Relaxed point defects in NdMoBO6 (P21/c)

Each is one defect in a periodic cell, named by the atoms that it adds and removes. Nearby atoms may have rearranged, and its site needn't be the most stable one. Unless it was free, the lattice is the bulk crystal's, which may come from another functional.

O in place of one Mo atom (B12Mo11Nd12O73, charge +3, atomic moments summing to 0.8 μB), loosely relaxed in r2SCAN:
108
Lattice="-10.2038 0 -0.0455 -4.825 0 -10.6662 0 -12.4121 0" pbc="T T T"
Nd -13.172 -7.192 -10.38
Nd -13.199 -3.307 -10.388
Nd -13.218 -11.625 -10.322
O -5.378 -11.372 -9.806
O -7.996 -11.35 -9.837
O -7.994 -7.494 -9.755
O -8.028 -3.313 -9.665
O -5.296 -3.265 -9.73
O -10.942 -11.536 -9.557
O -5.228 -7.38 -9.605
O -10.931 -7.313 -9.578
O -10.99 -3.221 -9.433
O -12.978 -9.377 -9.228
O -13.256 -1.276 -9.082
O -13.297 -5.276 -8.953
Mo -9.427 -11.153 -8.773
Mo -9.413 -7.103 -8.732
Mo -9.451 -2.871 -8.687
B -5.912 -2.784 -8.664
B -5.91 -10.997 -8.634
O -9.456 -9.419 -8.595
O -6.272 -1.434 -8.614
O -9.302 -1.12 -8.595
B -5.761 -6.932 -8.455
O -6.236 -5.615 -8.453
O -9.288 -5.371 -8.456
O -6.184 -9.654 -8.417
O -13.26 -11.5 -7.683
O -6.191 -11.79 -7.531
Mo -13.047 -9.163 -7.455
O -6.159 -3.478 -7.478
B -6.52 -0.722 -7.451
O -13.133 -7.44 -7.397
O -5.857 -7.612 -7.26
B -6.482 -4.825 -7.344
O -13.197 -3.129 -7.294
Mo -13.148 -0.82 -7.325
B -5.82 -9.053 -7.155
Mo -13.146 -4.862 -7.184
O -9.214 -11.512 -6.987
O -9.373 -7.483 -6.933
O -9.385 -3.227 -6.907
O -4.536 -9.578 -6.653
O -11.594 -9.601 -6.608
O -11.62 -1.029 -6.517
O -11.644 -5.259 -6.387
O -7.023 -1.145 -6.285
O -7.027 -5.205 -6.186
O -4.381 -1.086 -6.23
O -6.831 -9.473 -6.106
O -4.366 -5.204 -6.118
Nd -9.371 -5.39 -5.75
Nd -9.365 -9.536 -5.692
Nd -9.358 -1.154 -5.654
Nd -5.703 -11.507 -5.119
Nd -5.751 -2.951 -5.106
Nd -5.777 -6.838 -4.864
O -6.248 -9.209 -4.766
O -10.706 -11.502 -4.519
O -8.038 -11.372 -4.459
O -8.15 -7.145 -4.483
O -8.059 -3.004 -4.434
O -3.471 -11.505 -4.275
O -10.821 -7.096 -4.349
O -10.799 -2.795 -4.348
O -3.515 -7.064 -4.077
O -3.54 -2.865 -4.064
O -1.89 -9.549 -3.876
O -5.78 -4.814 -3.582
O -5.811 -1.008 -3.583
Mo -1.942 -11.679 -3.448
B -8.575 -11.771 -3.305
O -9.011 -8.954 -3.255
B -8.673 -7.591 -3.346
Mo -1.999 -6.738 -3.293
B -8.619 -3.455 -3.317
Mo -2.005 -3.003 -3.274
O -1.896 -4.899 -3.192
O -9.026 -4.793 -3.249
O -8.945 -0.69 -3.197
O -1.878 -1 -2.941
O -2.041 -8.805 -2.812
O -5.855 -10.958 -2.426
O -5.856 -7.099 -2.334
O -8.866 -6.872 -2.171
O -8.78 -11.01 -2.149
B -9.146 -9.67 -2.071
B -9.223 -5.523 -2.076
O -8.811 -2.752 -2.118
B -9.18 -1.403 -2.029
O -5.948 -9.785 -1.907
Mo -5.668 -5.425 -1.86
Mo -5.654 -1.379 -1.811
O -1.822 -11.078 -1.743
O -5.656 -3.102 -1.674
O -1.762 -6.982 -1.493
O -1.932 -2.969 -1.461
O -4.161 -0.745 -1.152
O -4.093 -5.306 -1.109
O -6.69 -9.688 -0.859
O -9.545 -9.191 -0.892
O -9.738 -5.108 -0.918
O -9.763 -0.956 -0.918
O -7.088 -0.842 -0.921
O -7.089 -5.197 -0.778
Nd -1.89 -0.748 -0.346
Nd -1.642 -9.096 -0.153
Nd -1.879 -4.991 -0.161
